Relaxed structures: FeSi2

Shear strain was applied to FeSi2 between [110] and [001]. The strain is the decrease of the right angle between them, in hundredths of a radian. Only the atoms relaxed in the strained cells.

FeSi2 (Fm-3m), relaxed in r2SCAN (VASP):
{"group": "Fm-3m", "cell": {"a": 5.344}, "sites": [["Fe", "4a", 0, 0, 0], ["Si", "8c", 0.25, 0.25, 0.25]]}

FeSi2 (Fm-3m), relaxed in PBEsol (GPAW):
{"group": "Fm-3m", "cell": {"a": 5.36}, "sites": [["Fe", "4a", 0, 0, 0], ["Si", "8c", 0.25, 0.25, 0.25]]}

FeSi2 (Fm-3m), relaxed in r2SCAN-L (VASP):
{"group": "Fm-3m", "cell": {"a": 5.357}, "sites": [["Fe", "4a", 0, 0, 0], ["Si", "8c", 0.25, 0.25, 0.25]]}

FeSi2 (Fm-3m), relaxed in rSCAN (GPAW):
{"group": "Fm-3m", "cell": {"a": 5.359}, "sites": [["Fe", "4a", 0, 0, 0], ["Si", "8c", 0.25, 0.25, 0.25]]}

FeSi2 (Fm-3m), +1.5% shear strain between [110] and [001], relaxed in r2SCAN (VASP):
{"group": "C2/m", "cell": {"a": 6.499, "b": 3.779, "c": 3.779, "beta": 124.69}, "sites": [["Fe", "2a", 0, 0, 0], ["Si", "4i", 0.25, 0, 0.7454]]}

FeSi2 (Fm-3m), +1.5% shear strain between [110] and [001], relaxed in PBEsol (GPAW):
{"group": "C2/m", "cell": {"a": 6.518, "b": 3.79, "c": 3.79, "beta": 124.69}, "sites": [["Fe", "2a", 0, 0, 0], ["Si", "4i", 0.25, 0, 0.7455]]}

FeSi2 (Fm-3m), +1.5% shear strain between [110] and [001], relaxed in r2SCAN-L (VASP):
{"group": "C2/m", "cell": {"a": 6.515, "b": 3.788, "c": 3.788, "beta": 124.69}, "sites": [["Fe", "2a", 0, 0, 0], ["Si", "4i", 0.25, 0, 0.7452]]}

FeSi2 (Fm-3m), +3% shear strain between [110] and [001], relaxed in r2SCAN (VASP):
{"group": "C2/m", "cell": {"a": 6.453, "b": 3.779, "c": 3.779, "beta": 124.11}, "sites": [["Fe", "2a", 0, 0, 0], ["Si", "4i", 0.2499, 0, 0.7408]]}

FeSi2 (Fm-3m), +3% shear strain between [110] and [001], relaxed in PBEsol (GPAW):
{"group": "C2/m", "cell": {"a": 6.472, "b": 3.79, "c": 3.79, "beta": 124.11}, "sites": [["Fe", "2a", 0, 0, 0], ["Si", "4i", 0.25, 0, 0.7409]]}

FeSi2 (Fm-3m), +3% shear strain between [110] and [001], relaxed in r2SCAN-L (VASP):
{"group": "C2/m", "cell": {"a": 6.468, "b": 3.788, "c": 3.788, "beta": 124.11}, "sites": [["Fe", "2a", 0, 0, 0], ["Si", "4i", 0.25, 0, 0.7404]]}

FeSi2 (Fm-3m), +4.5% shear strain between [110] and [001], relaxed in r2SCAN (VASP):
{"group": "C2/m", "cell": {"a": 6.406, "b": 3.779, "c": 3.78, "beta": 123.54}, "sites": [["Fe", "2a", 0, 0, 0], ["Si", "4i", 0.2499, 0, 0.7361]]}

FeSi2 (Fm-3m), +4.5% shear strain between [110] and [001], relaxed in PBEsol (GPAW):
{"group": "C2/m", "cell": {"a": 6.425, "b": 3.79, "c": 3.791, "beta": 123.54}, "sites": [["Fe", "2a", 0, 0, 0], ["Si", "4i", 0.25, 0, 0.7364]]}

FeSi2 (Fm-3m), +4.5% shear strain between [110] and [001], relaxed in r2SCAN-L (VASP):
{"group": "C2/m", "cell": {"a": 6.422, "b": 3.788, "c": 3.789, "beta": 123.54}, "sites": [["Fe", "2a", 0, 0, 0], ["Si", "4i", 0.2499, 0, 0.7354]]}

FeSi2 (Fm-3m), +4.5% shear strain between [110] and [001], relaxed in rSCAN (GPAW):
{"group": "C2/m", "cell": {"a": 6.424, "b": 3.789, "c": 3.79, "beta": 123.54}, "sites": [["Fe", "2a", 0, 0, 0], ["Si", "4i", 0.2499, 0, 0.736]]}
